Relaxed structures from a DFT study of C on Te's site in free-standing monolayer GaTe

They can include metastable forms and reference structures, such as a clean host or a free molecule. Learned potentials proposed many of the starting structures, and made any amorphous part.

A slab (CGa72Te71, charge +2), relaxed in r2SCAN+rVV10:
144
Lattice="24.3866 0 0 -12.1933 21.1194 0 0 0 21" pbc="T T F"
Te 0.001 2.356 7.894
Te 8.136 2.344 8.116
Te 12.193 2.345 8.144
Te 16.251 2.343 8.116
Te 4.077 2.353 8.076
Te 20.312 2.351 8.078
Te -2.039 5.857 8.143
Te 2.044 5.858 8.137
Te 6.122 5.869 8.112
Te 10.168 5.865 8.143
Te 14.217 5.865 8.144
Te 18.265 5.868 8.117
Te -4.076 9.401 8.139
Te 0.001 9.422 8.129
Te 4.077 9.4 8.137
Te 8.137 9.391 8.134
Te 12.193 9.385 8.136
Te 16.25 9.392 8.134
Te -6.095 12.909 8.128
Te -2.034 12.928 8.122
Te 2.035 12.928 8.121
Te 6.096 12.908 8.128
Te 10.155 12.892 8.139
Te 14.232 12.893 8.14
Te -4.052 16.423 8.126
Te 0 16.43 8.13
Te 4.053 16.423 8.124
Te -6.065 19.94 8.075
Te -2.023 19.944 8.119
Te 2.024 19.944 8.119
Te 6.066 19.939 8.07
Te -8.11 16.419 8.158
Te 8.111 16.419 8.154
Te 12.193 16.404 8.173
Te -10.152 19.965 8.163
Te 10.153 19.964 8.159
Ga 4.13 0.014 9.335
Ga 20.258 0.009 9.334
Ga -0.001 0.105 9.293
Ga -1.981 3.457 9.292
Ga 1.985 3.46 9.292
Ga 4.094 7.04 9.347
Ga 20.296 7.04 9.347
Ga 0.004 7.061 9.32
Ga 6.102 3.518 9.357
Ga 10.158 3.515 9.396
Ga 14.228 3.515 9.395
Ga 18.286 3.514 9.356
Ga 8.142 7.045 9.388
Ga 12.192 7.043 9.406
Ga 16.242 7.046 9.388
Ga 10.166 10.547 9.409
Ga 14.219 10.547 9.409
Ga -2.043 10.59 9.372
Ga 2.047 10.589 9.372
Ga 6.115 10.568 9.397
Ga 18.272 10.57 9.398
Ga 12.193 14.036 9.393
Ga -4.067 14.086 9.398
Ga 0.001 14.092 9.395
Ga 4.068 14.086 9.396
Ga 8.124 14.062 9.4
Ga 16.262 14.06 9.401
Ga -10.148 17.601 9.355
Ga -6.064 17.618 9.376
Ga -2.025 17.606 9.395
Ga 2.027 17.606 9.394
Ga 6.066 17.619 9.374
Ga 10.147 17.602 9.355
Ga -4.05 21.117 9.375
Ga 0.001 21.113 9.395
Ga 4.053 21.113 9.373
Ga 4.109 0.018 11.76
Ga 8.133 0 11.802
Ga 20.278 0.013 11.759
Ga -0.001 0.418 11.813
Ga -1.68 3.285 11.77
Ga 1.678 3.287 11.765
Ga 6.032 3.513 11.782
Ga 10.14 3.514 11.827
Ga 14.245 3.513 11.826
Ga 18.355 3.51 11.782
Ga 0.004 7.046 11.766
Ga 4.055 6.981 11.78
Ga 8.131 7.039 11.819
Ga 12.192 7.039 11.834
Ga 16.253 7.041 11.819
Ga 20.334 6.982 11.782
Ga 10.163 10.546 11.835
Ga 14.221 10.546 11.835
Ga -2.041 10.581 11.804
Ga 2.044 10.58 11.803
Ga 6.104 10.553 11.825
Ga 18.282 10.555 11.826
Ga 12.193 14.042 11.827
Ga -4.068 14.085 11.823
Ga 0.001 14.088 11.822
Ga 4.069 14.084 11.821
Ga 8.13 14.072 11.83
Ga 16.257 14.071 11.831
Ga -6.072 17.623 11.807
Ga -2.028 17.608 11.822
Ga 2.03 17.607 11.821
Ga 6.073 17.623 11.805
Ga -10.179 17.654 11.798
Ga 10.177 17.654 11.797
Ga 0 21.115 11.821
Ga 4.063 21.116 11.801
C 0 2.344 12.137
Te -1.971 5.724 12.893
Te 1.974 5.724 12.896
Te -10.222 20.079 12.905
Te 10.222 20.079 12.908
Te 3.916 2.359 12.964
Te 20.469 2.356 12.963
Te 6.082 5.848 13.046
Te 18.305 5.847 13.041
Te -4.043 9.34 13.03
Te 4.044 9.339 13.031
Te 0.001 9.377 13.011
Te 12.193 16.44 13.003
Te -8.14 16.469 13.024
Te 8.14 16.469 13.026
Te 8.069 2.345 13.058
Te 12.193 2.345 13.075
Te 16.317 2.343 13.055
Te 10.153 5.861 13.081
Te 14.232 5.861 13.08
Te 8.124 9.378 13.092
Te 12.193 9.382 13.106
Te 16.262 9.379 13.092
Te -6.092 12.906 13.096
Te -2.034 12.909 13.083
Te 2.035 12.908 13.082
Te 6.093 12.905 13.094
Te 10.157 12.902 13.093
Te 14.229 12.903 13.094
Te -4.067 16.432 13.082
Te 0.001 16.43 13.088
Te 4.069 16.432 13.08
Te -6.104 19.964 13.07
Te -2.039 19.955 13.085
Te 2.041 19.954 13.083
Te 6.105 19.963 13.072

A slab (CGa72Te71), relaxed in r2SCAN+rVV10:
144
Lattice="24.3866 0 0 -12.1933 21.1194 0 0 0 21" pbc="T T F"
Te 0.001 2.349 7.919
Te 8.127 2.349 8.119
Te 16.261 2.349 8.119
Te 4.063 2.35 8.109
Te 12.194 2.352 8.136
Te 20.325 2.351 8.111
Te -2.033 5.866 8.11
Te 2.034 5.866 8.107
Te 6.105 5.872 8.095
Te 10.162 5.868 8.136
Te 14.225 5.868 8.136
Te 18.283 5.872 8.096
Te -4.064 9.385 8.118
Te 0 9.404 8.078
Te 4.065 9.385 8.118
Te 8.13 9.388 8.136
Te 12.194 9.388 8.14
Te 16.257 9.388 8.136
Te -6.1 12.906 8.137
Te -2.034 12.909 8.12
Te 2.034 12.909 8.12
Te 6.101 12.906 8.136
Te 10.161 12.907 8.137
Te 14.226 12.907 8.137
Te -8.131 16.429 8.119
Te -4.064 16.425 8.12
Te 0 16.427 8.123
Te 4.065 16.425 8.12
Te 8.132 16.429 8.119
Te 12.194 16.419 8.096
Te -10.165 19.948 8.112
Te -6.083 19.94 8.078
Te -2.03 19.948 8.12
Te 2.03 19.948 8.12
Te 6.084 19.939 8.078
Te 10.165 19.948 8.113
Ga 0 0.082 9.313
Ga -1.963 3.483 9.312
Ga 1.967 3.485 9.31
Ga 0.001 7.064 9.337
Ga -8.109 21.11 9.339
Ga 8.11 21.11 9.34
Ga 12.194 0 9.383
Ga 6.09 3.531 9.362
Ga 10.154 3.519 9.39
Ga 14.233 3.519 9.39
Ga 18.297 3.531 9.363
Ga 4.071 7.03 9.361
Ga 8.122 7.037 9.385
Ga 12.194 7.04 9.397
Ga 16.265 7.037 9.385
Ga 20.316 7.03 9.362
Ga -6.09 10.556 9.39
Ga -2.026 10.557 9.368
Ga 2.026 10.557 9.368
Ga 6.091 10.556 9.39
Ga 10.16 10.561 9.397
Ga 14.227 10.561 9.397
Ga -8.131 14.089 9.391
Ga -4.063 14.081 9.383
Ga 0 14.079 9.38
Ga 4.064 14.082 9.383
Ga 8.131 14.089 9.391
Ga 12.194 14.089 9.386
Ga -6.097 17.609 9.369
Ga -2.033 17.601 9.38
Ga 2.034 17.601 9.38
Ga 6.097 17.608 9.369
Ga 10.174 17.6 9.364
Ga 14.213 17.601 9.363
Ga -4.071 21.117 9.369
Ga 4.071 21.117 9.369
Ga 4.07 -0.001 11.762
Ga 8.113 0 11.796
Ga 12.194 0.001 11.808
Ga 16.274 0 11.796
Ga 20.318 -0.001 11.762
Ga 0.001 0.42 11.789
Ga -1.669 3.312 11.786
Ga 1.668 3.313 11.781
Ga 6.023 3.527 11.784
Ga 10.137 3.517 11.818
Ga 14.25 3.517 11.818
Ga 18.363 3.527 11.785
Ga 0.001 7.046 11.76
Ga 4.034 6.974 11.783
Ga 8.112 7.031 11.813
Ga 12.193 7.037 11.823
Ga 16.275 7.031 11.813
Ga 20.352 6.974 11.784
Ga -6.08 10.542 11.818
Ga -2.023 10.547 11.795
Ga 2.023 10.547 11.795
Ga 6.081 10.542 11.818
Ga 10.158 10.562 11.823
Ga 14.229 10.563 11.823
Ga -8.137 14.104 11.818
Ga -4.064 14.081 11.808
Ga 0 14.076 11.806
Ga 4.065 14.081 11.808
Ga 8.137 14.104 11.818
Ga 12.193 14.1 11.813
Ga -6.104 17.615 11.796
Ga -2.036 17.603 11.806
Ga 2.036 17.603 11.806
Ga 6.104 17.615 11.796
Ga 10.204 17.659 11.785
Ga 14.183 17.659 11.784
C 0 2.349 12.16
Te 8.069 2.347 13.049
Te 16.317 2.346 13.049
Te 3.917 2.354 12.951
Te 20.468 2.353 12.952
Te -1.964 5.74 12.951
Te 1.965 5.739 12.951
Te -4.033 9.336 13.049
Te 4.034 9.336 13.048
Te -8.158 16.48 13.05
Te -10.237 20.069 12.951
Te 10.239 20.069 12.951
Te 12.193 2.348 13.064
Te 6.073 5.854 13.069
Te 10.151 5.864 13.073
Te 14.236 5.864 13.073
Te 18.314 5.854 13.07
Te 0 9.367 13.058
Te 8.121 9.38 13.073
Te 12.194 9.387 13.081
Te 16.266 9.38 13.073
Te -6.097 12.907 13.064
Te -2.033 12.895 13.06
Te 2.033 12.895 13.06
Te 6.097 12.907 13.064
Te 10.164 12.918 13.073
Te 14.223 12.918 13.073
Te -4.075 16.433 13.06
Te 0 16.427 13.063
Te 4.075 16.433 13.06
Te 8.158 16.479 13.05
Te 12.194 16.454 13.07
Te -6.114 19.958 13.059
Te -2.042 19.954 13.06
Te 2.042 19.954 13.06
Te 6.114 19.957 13.06

A slab (CGa72Te71), relaxed in r2SCAN+rVV10:
144
Lattice="24.3866 0 0 -12.1933 21.1194 0 0 0 21" pbc="T T F"
Te -0.097 2.289 7.652
Te 20.218 2.34 7.892
Te 10.105 19.858 7.89
Te -2.027 5.963 7.998
Te -10.072 19.899 7.999
Te 6.037 19.91 8.01
Te 16.193 2.35 8.105
Te 18.258 5.892 8.078
Te 8.101 16.367 8.106
Te 12.201 16.384 8.079
Te 12.117 2.354 8.22
Te 14.184 5.868 8.179
Te -4.065 9.411 8.162
Te 0.023 9.39 8.181
Te 12.168 9.37 8.211
Te 16.246 9.394 8.17
Te 6.065 12.835 8.22
Te -6.095 12.906 8.179
Te -2.027 12.906 8.191
Te 2.032 12.873 8.222
Te 10.144 12.868 8.179
Te 14.227 12.891 8.171
Te -8.107 16.411 8.162
Te -4.061 16.429 8.191
Te -0.011 16.419 8.192
Te 4.04 16.393 8.15
Te 1.992 19.94 8.15
Te -6.081 19.962 8.182
Te -2.06 19.961 8.221
Te 7.995 2.358 8.319
Te 6.018 5.82 8.335
Te 10.101 5.854 8.271
Te 4.009 9.264 8.319
Te 8.089 9.339 8.271
Te 3.784 2.383 8.602
Te 1.927 5.605 8.602
Ga 22.302 3.496 9.036
Ga 12.149 21.084 9.035
Ga 8.111 21.107 9.177
Ga 18.28 3.516 9.287
Ga 20.322 7.02 9.331
Ga 6.089 17.601 9.346
Ga 10.154 17.593 9.287
Ga 14.209 17.607 9.333
Ga 4.064 21.11 9.346
Ga 14.197 3.515 9.426
Ga 16.25 7.035 9.401
Ga -2.022 10.552 9.436
Ga 14.218 10.554 9.443
Ga 18.288 10.559 9.431
Ga -8.129 14.076 9.432
Ga -4.065 14.078 9.442
Ga 8.112 14.056 9.426
Ga 12.186 14.074 9.401
Ga -6.097 17.609 9.437
Ga 2.032 17.598 9.423
Ga 10.094 3.507 9.523
Ga 12.172 7.03 9.477
Ga -0.083 7.07 9.464
Ga 2.01 10.544 9.515
Ga 6.053 10.506 9.522
Ga 10.143 10.545 9.477
Ga 0 14.074 9.459
Ga 4.058 14.072 9.457
Ga -2.036 17.6 9.459
Ga -8.143 21.031 9.466
Ga -4.087 21.106 9.515
Ga -0.008 21.116 9.456
Ga 5.976 3.511 9.646
Ga 3.999 6.939 9.646
Ga 8.076 7.008 9.556
Ga 1.349 3.126 9.67
Ga 0.2 0.531 11.386
Ga -1.471 3.427 11.386
C 0.423 2.589 11.482
Ga 20.392 0.039 11.598
Ga 18.467 3.515 11.707
Ga 10.247 17.754 11.707
Ga 16.322 0.007 11.773
Ga -3.996 6.954 11.758
Ga 16.295 7.025 11.827
Ga 12.2 14.117 11.828
Ga 2.06 17.614 11.85
Ga 6.135 17.649 11.773
Ga -10.2 17.699 11.76
Ga 12.227 -0.001 11.881
Ga 10.174 3.511 11.95
Ga 14.297 3.515 11.851
Ga 12.216 7.037 11.903
Ga -0.049 7.104 11.888
Ga -6.078 10.54 11.857
Ga -2.02 10.559 11.866
Ga 2.022 10.568 11.942
Ga 6.096 10.574 11.95
Ga 10.171 10.579 11.903
Ga 14.238 10.566 11.87
Ga -8.136 14.104 11.858
Ga -4.064 14.079 11.867
Ga 0.008 14.086 11.886
Ga 4.082 14.107 11.881
Ga 8.161 14.142 11.851
Ga -6.09 17.607 11.866
Ga -2.022 17.601 11.886
Ga -8.096 21.043 11.89
Ga -4.06 21.105 11.942
Ga 8.135 7.042 11.985
Ga 6.111 3.567 12.061
Ga 4.114 7.027 12.061
Ga 1.834 3.403 12.509
Te 20.665 2.384 12.755
Te 10.367 20.224 12.756
Te -1.956 5.642 12.931
Te -10.316 20.122 12.93
Te 16.413 2.353 13.013
Te 18.355 5.824 13.028
Te 12.189 16.501 13.029
Te 8.213 16.556 13.013
Te 6.215 20.013 12.98
Te 12.262 2.344 13.142
Te 14.277 5.857 13.117
Te -4.03 9.303 13.067
Te 12.212 9.396 13.148
Te 16.277 9.367 13.109
Te -6.099 12.903 13.117
Te -2.036 12.905 13.13
Te 14.22 12.931 13.109
Te 6.13 12.965 13.142
Te 10.18 12.953 13.118
Te -4.066 16.422 13.13
Te 0.028 16.441 13.129
Te -8.183 16.495 13.068
Te 4.123 16.478 13.09
Te 2.108 19.969 13.09
Te 8.15 2.321 13.242
Te 1.96 5.904 13.249
Te 10.196 5.867 13.198
Te -0.02 9.41 13.203
Te 4.054 9.416 13.242
Te 8.148 9.415 13.198
Te 2.049 12.938 13.159
Te -6.083 19.914 13.203
Te -1.995 19.942 13.16
Te 4.063 2.262 13.252
Te 6.135 5.887 13.348

A slab (CGa72Te71, net moment 2 μB), relaxed in r2SCAN+rVV10:
144
Lattice="24.3866 0 0 -12.1933 21.1194 0 0 0 21" pbc="T T F"
Te 0.004 2.355 7.912
Te 8.128 2.349 8.128
Te 12.193 2.349 8.143
Te 16.258 2.346 8.13
Te 20.323 2.346 8.077
Te 4.067 2.353 8.07
Te -2.03 5.85 8.133
Te 2.039 5.853 8.107
Te 6.106 5.865 8.116
Te 10.163 5.865 8.141
Te 14.222 5.864 8.14
Te 18.281 5.863 8.129
Te -4.069 9.389 8.14
Te 0.002 9.402 8.115
Te 4.07 9.386 8.133
Te 8.131 9.385 8.141
Te 12.193 9.384 8.148
Te 16.255 9.386 8.141
Te -6.099 12.905 8.139
Te -2.034 12.913 8.126
Te 2.035 12.913 8.125
Te 6.099 12.905 8.14
Te 10.158 12.901 8.142
Te 14.227 12.901 8.142
Te -8.123 16.424 8.147
Te -4.059 16.422 8.128
Te 0 16.426 8.132
Te 4.06 16.423 8.128
Te 8.124 16.425 8.143
Te -6.08 19.942 8.099
Te -2.027 19.946 8.126
Te 2.027 19.945 8.127
Te 6.08 19.94 8.092
Te -10.163 19.966 8.145
Te 10.159 19.962 8.127
Te 12.192 16.421 8.155
Ga 4.093 0.024 9.348
Ga 20.294 0.011 9.35
Ga -0.008 0.099 9.343
Ga -1.977 3.458 9.345
Ga 1.984 3.471 9.345
Ga 0.013 7.04 9.343
Ga 8.131 0 9.379
Ga 12.194 -0.002 9.392
Ga 6.073 3.512 9.369
Ga 10.154 3.516 9.398
Ga 14.232 3.516 9.399
Ga 18.315 3.503 9.369
Ga 4.061 7.022 9.366
Ga 8.125 7.033 9.393
Ga 12.192 7.034 9.404
Ga 16.255 7.036 9.394
Ga 20.327 7.025 9.365
Ga -2.029 10.566 9.378
Ga 2.036 10.565 9.378
Ga 6.097 10.556 9.398
Ga 10.159 10.555 9.405
Ga 14.225 10.555 9.405
Ga 18.286 10.559 9.399
Ga -8.129 14.076 9.401
Ga -4.064 14.081 9.393
Ga 0.002 14.08 9.389
Ga 4.064 14.081 9.393
Ga 8.128 14.079 9.401
Ga 12.192 14.067 9.397
Ga -10.158 17.622 9.368
Ga -6.083 17.613 9.381
Ga -2.031 17.603 9.39
Ga 2.032 17.602 9.389
Ga 6.085 17.613 9.38
Ga 10.154 17.626 9.37
Ga 4.066 21.114 9.378
Ga 4.076 0.028 11.777
Ga 8.121 0.001 11.805
Ga 12.194 -0.001 11.818
Ga 20.312 0.017 11.775
Ga -0.005 0.432 11.807
Ga -1.672 3.288 11.786
Ga 1.672 3.296 11.776
Ga 6.008 3.507 11.795
Ga 10.137 3.513 11.825
Ga 14.247 3.513 11.825
Ga 18.377 3.499 11.797
Ga -4.026 6.972 11.797
Ga 0.01 7.025 11.78
Ga 4.025 6.968 11.794
Ga 8.114 7.027 11.819
Ga 12.191 7.03 11.83
Ga 16.264 7.03 11.82
Ga -6.091 10.546 11.826
Ga 6.086 10.543 11.825
Ga -2.026 10.558 11.806
Ga 2.033 10.556 11.805
Ga 10.155 10.555 11.831
Ga 14.227 10.555 11.832
Ga -8.133 14.088 11.828
Ga -4.064 14.08 11.819
Ga 0.001 14.077 11.816
Ga 4.064 14.08 11.818
Ga 8.132 14.091 11.828
Ga 12.192 14.074 11.824
Ga -6.09 17.619 11.808
Ga -2.033 17.604 11.817
Ga 2.035 17.603 11.816
Ga 6.091 17.619 11.807
Ga -10.186 17.671 11.804
Ga 10.182 17.676 11.804
Ga 4.076 21.115 11.805
C 0.003 2.353 12.226
Te -1.968 5.736 12.948
Te -10.227 20.072 12.949
Te 20.46 2.35 13.003
Te 3.925 2.357 13.005
Te 1.974 5.735 12.968
Te -4.041 9.342 13.044
Te 4.041 9.338 13.049
Te 0.002 9.369 13.041
Te -8.147 16.468 13.044
Te 8.147 16.469 13.047
Te 12.191 16.45 13.035
Te 10.225 20.07 12.964
Te 8.073 2.347 13.056
Te 12.193 2.346 13.074
Te 16.311 2.344 13.055
Te 6.075 5.848 13.062
Te 18.31 5.846 13.051
Te 10.151 5.861 13.083
Te 14.233 5.861 13.084
Te 8.121 9.376 13.083
Te 12.192 9.382 13.088
Te 16.263 9.377 13.085
Te -6.095 12.905 13.081
Te -2.033 12.901 13.073
Te 2.034 12.9 13.074
Te 6.094 12.904 13.079
Te 10.159 12.91 13.087
Te 14.225 12.91 13.087
Te -4.069 16.429 13.073
Te 0 16.426 13.073
Te 4.07 16.429 13.072
Te -6.109 19.959 13.061
Te -2.038 19.952 13.073
Te 2.039 19.951 13.072
Te 6.11 19.957 13.067

A slab (CGa72Te71, charge +1, net moment 1 μB), relaxed in r2SCAN+rVV10:
144
Lattice="24.3866 0 0 -12.1933 21.1194 0 0 0 21" pbc="T T F"
Te 0.002 2.353 7.9
Te 8.134 2.35 8.114
Te 16.253 2.346 8.118
Te 20.315 2.349 8.091
Te 4.075 2.355 8.084
Te 12.194 2.351 8.142
Te -2.036 5.861 8.134
Te 2.044 5.863 8.112
Te 6.117 5.872 8.092
Te 10.166 5.867 8.141
Te 14.218 5.867 8.142
Te 18.269 5.87 8.109
Te -4.072 9.396 8.13
Te 0.003 9.415 8.098
Te 4.074 9.392 8.12
Te 8.134 9.387 8.138
Te 12.192 9.384 8.147
Te 16.251 9.389 8.139
Te -6.099 12.907 8.133
Te -2.034 12.92 8.118
Te 2.036 12.919 8.117
Te 6.099 12.906 8.135
Te 10.157 12.897 8.143
Te 14.228 12.897 8.142
Te -8.119 16.421 8.137
Te -4.056 16.424 8.12
Te 0.001 16.43 8.124
Te 4.059 16.425 8.12
Te 8.119 16.423 8.133
Te 12.191 16.408 8.136
Te -6.07 19.939 8.076
Te -2.024 19.948 8.119
Te 2.027 19.947 8.12
Te 6.072 19.938 8.069
Te -10.158 19.957 8.144
Te 10.156 19.954 8.131
Ga 4.112 0.009 9.329
Ga -0.005 0.093 9.293
Ga -1.974 3.465 9.294
Ga 1.98 3.475 9.292
Ga 0.011 7.063 9.321
Ga 8.082 21.116 9.333
Ga 8.136 0.002 9.37
Ga 12.194 0 9.391
Ga 6.1 3.531 9.356
Ga 10.156 3.519 9.398
Ga 14.229 3.518 9.399
Ga 18.289 3.521 9.359
Ga 4.089 7.035 9.351
Ga 8.131 7.038 9.391
Ga 12.191 7.038 9.41
Ga 16.248 7.041 9.392
Ga 20.301 7.037 9.351
Ga -2.032 10.575 9.367
Ga 2.042 10.573 9.366
Ga 6.102 10.559 9.395
Ga 10.161 10.552 9.41
Ga 14.222 10.552 9.409
Ga 18.281 10.563 9.396
Ga -4.065 14.084 9.389
Ga 0.003 14.086 9.384
Ga 4.066 14.084 9.389
Ga 8.127 14.076 9.398
Ga 12.192 14.058 9.393
Ga 16.259 14.073 9.398
Ga -10.16 17.596 9.353
Ga -6.078 17.612 9.37
Ga -2.028 17.605 9.386
Ga 2.031 17.604 9.386
Ga 6.081 17.614 9.37
Ga 10.156 17.599 9.356
Ga 4.062 21.115 9.371
Ga 4.093 0.015 11.755
Ga 8.125 0.005 11.797
Ga 12.194 0.002 11.816
Ga 16.266 -0.001 11.798
Ga 20.294 0.005 11.755
Ga -0.004 0.42 11.794
Ga -1.677 3.296 11.772
Ga 1.676 3.302 11.76
Ga 6.03 3.526 11.778
Ga 10.138 3.517 11.826
Ga 14.246 3.516 11.827
Ga 18.356 3.517 11.782
Ga 0.009 7.046 11.757
Ga 4.05 6.976 11.776
Ga 8.119 7.031 11.82
Ga 12.19 7.034 11.837
Ga 16.258 7.035 11.821
Ga 20.338 6.98 11.781
Ga 6.091 10.544 11.824
Ga 18.291 10.549 11.825
Ga -2.03 10.565 11.796
Ga 2.039 10.563 11.794
Ga 10.158 10.552 11.836
Ga 14.224 10.553 11.836
Ga -8.134 14.086 11.826
Ga -4.066 14.083 11.814
Ga 0.002 14.082 11.811
Ga 4.067 14.083 11.814
Ga 8.133 14.09 11.826
Ga 12.192 14.067 11.823
Ga -6.087 17.619 11.798
Ga -2.032 17.607 11.813
Ga 2.034 17.606 11.813
Ga 6.089 17.62 11.799
Ga -10.191 17.65 11.787
Ga 10.187 17.654 11.788
C 0.001 2.349 12.134
Te -1.966 5.731 12.904
Te 1.972 5.728 12.918
Te -10.232 20.076 12.907
Te 10.231 20.075 12.921
Te 3.916 2.361 12.95
Te 20.469 2.354 12.952
Te -4.037 9.339 13.035
Te 4.038 9.334 13.042
Te 0.003 9.371 13.028
Te 12.192 16.448 13.033
Te -8.148 16.476 13.035
Te 8.149 16.477 13.041
Te 8.066 2.347 13.055
Te 12.193 2.347 13.076
Te 16.318 2.344 13.055
Te 6.075 5.849 13.066
Te 18.309 5.849 13.054
Te 10.149 5.862 13.088
Te 14.234 5.861 13.088
Te 8.119 9.376 13.088
Te 12.192 9.383 13.1
Te 16.265 9.378 13.089
Te -6.094 12.907 13.082
Te -2.033 12.902 13.068
Te 2.035 12.9 13.068
Te 6.094 12.906 13.079
Te 10.159 12.911 13.088
Te 14.226 12.911 13.088
Te -4.071 16.433 13.069
Te 0.001 16.429 13.073
Te 4.073 16.433 13.07
Te -6.109 19.962 13.057
Te -2.041 19.955 13.071
Te 2.042 19.954 13.071
Te 6.11 19.96 13.067

A slab (CGa72Te71, charge +2), relaxed in HSE06:
144
Lattice="24.5458 0 0 -12.2729 21.2573 0 0 0 21" pbc="T T F"
Te 0.002 2.375 7.885
Te 4.105 2.371 8.076
Te 8.188 2.365 8.117
Te 12.273 2.366 8.138
Te 16.359 2.363 8.119
Te 20.444 2.367 8.082
Te 2.059 5.893 8.148
Te 6.164 5.907 8.106
Te 10.235 5.904 8.134
Te 14.31 5.904 8.135
Te 18.382 5.906 8.116
Te 8.191 9.449 8.129
Te 12.273 9.443 8.136
Te -4.106 9.46 8.141
Te 0.002 9.481 8.141
Te 4.107 9.459 8.134
Te 16.355 9.45 8.13
Te -6.138 12.993 8.125
Te -2.049 13.013 8.12
Te 2.051 13.012 8.119
Te 6.139 12.993 8.127
Te 10.221 12.976 8.141
Te 14.324 12.976 8.141
Te -4.08 16.533 8.119
Te 0.001 16.541 8.124
Te 4.083 16.533 8.119
Te -6.105 20.074 8.081
Te -2.037 20.079 8.117
Te 2.039 20.079 8.118
Te 6.107 20.073 8.077
Te -2.054 5.891 8.161
Te -8.164 16.529 8.157
Te 8.165 16.53 8.153
Te 12.272 16.514 8.18
Te -10.22 20.103 8.187
Te 10.219 20.101 8.181
Ga 4.164 0.025 9.337
Ga 20.382 0.017 9.34
Ga -0.002 0.122 9.283
Ga -1.993 3.471 9.288
Ga 1.997 3.477 9.287
Ga 0.007 7.104 9.316
Ga 4.13 7.085 9.344
Ga 20.419 7.085 9.344
Ga 8.199 0.004 9.37
Ga 12.274 0.002 9.385
Ga 16.35 0 9.37
Ga 6.144 3.546 9.356
Ga 10.227 3.544 9.391
Ga 14.318 3.543 9.391
Ga 18.403 3.541 9.357
Ga 8.2 7.089 9.383
Ga 12.272 7.083 9.398
Ga 16.342 7.09 9.384
Ga 6.159 10.636 9.389
Ga 10.232 10.611 9.399
Ga 14.311 10.611 9.4
Ga 18.384 10.638 9.39
Ga -2.061 10.66 9.364
Ga 2.068 10.66 9.364
Ga 12.272 14.125 9.387
Ga -4.096 14.181 9.386
Ga 0.002 14.187 9.381
Ga 4.098 14.181 9.385
Ga 8.178 14.156 9.393
Ga 16.368 14.153 9.393
Ga -10.214 17.713 9.351
Ga -6.103 17.734 9.369
Ga -2.039 17.725 9.382
Ga 2.042 17.724 9.382
Ga 6.105 17.734 9.37
Ga 10.212 17.714 9.353
Ga 4.14 0.027 11.789
Ga 8.187 0.007 11.823
Ga 12.273 0.004 11.838
Ga 16.362 0.003 11.824
Ga 20.406 0.02 11.789
Ga -1.696 3.299 11.797
Ga 1.695 3.302 11.788
Ga 6.074 3.541 11.807
Ga 10.209 3.541 11.846
Ga 14.335 3.54 11.846
Ga 18.471 3.536 11.809
Ga 4.091 7.026 11.804
Ga 20.457 7.027 11.807
Ga 0.005 7.084 11.798
Ga 8.187 7.081 11.839
Ga 16.354 7.083 11.839
Ga -2.059 10.65 11.824
Ga 2.066 10.648 11.823
Ga 6.148 10.62 11.844
Ga 18.395 10.623 11.844
Ga 12.272 14.13 11.848
Ga -4.097 14.18 11.837
Ga 0.002 14.183 11.835
Ga 4.098 14.18 11.837
Ga 8.183 14.166 11.849
Ga 16.363 14.164 11.849
Ga -6.112 17.74 11.827
Ga -2.043 17.726 11.836
Ga 2.045 17.725 11.836
Ga 6.113 17.74 11.827
Ga -10.244 17.764 11.827
Ga 10.241 17.765 11.827
Ga -0.002 0.416 11.866
Ga 12.271 7.079 11.852
Ga 10.229 10.61 11.853
Ga 14.314 10.61 11.853
C 0 2.355 12.15
Te -1.987 5.756 12.901
Te 1.991 5.754 12.909
Te -10.286 20.21 12.919
Te 10.286 20.209 12.927
Te 3.941 2.378 12.99
Te 20.604 2.373 12.991
Te -4.073 9.403 13.043
Te 0.002 9.439 13.015
Te 4.074 9.401 13.048
Te 12.272 16.546 13.019
Te -8.19 16.576 13.042
Te 8.191 16.576 13.046
Te 8.124 2.364 13.076
Te 12.272 2.363 13.093
Te 16.421 2.361 13.075
Te 6.125 5.887 13.073
Te 10.22 5.9 13.103
Te 14.324 5.9 13.103
Te 18.42 5.887 13.066
Te 8.178 9.437 13.107
Te 12.272 9.44 13.115
Te 16.367 9.438 13.108
Te -6.132 12.991 13.105
Te -2.048 12.996 13.088
Te 2.049 12.995 13.088
Te 6.132 12.99 13.104
Te 10.222 12.985 13.103
Te 14.323 12.985 13.103
Te -4.092 16.541 13.092
Te 0.001 16.539 13.092
Te 4.094 16.541 13.092
Te -6.141 20.095 13.084
Te -2.051 20.086 13.093
Te 2.052 20.085 13.092
Te 6.142 20.093 13.09
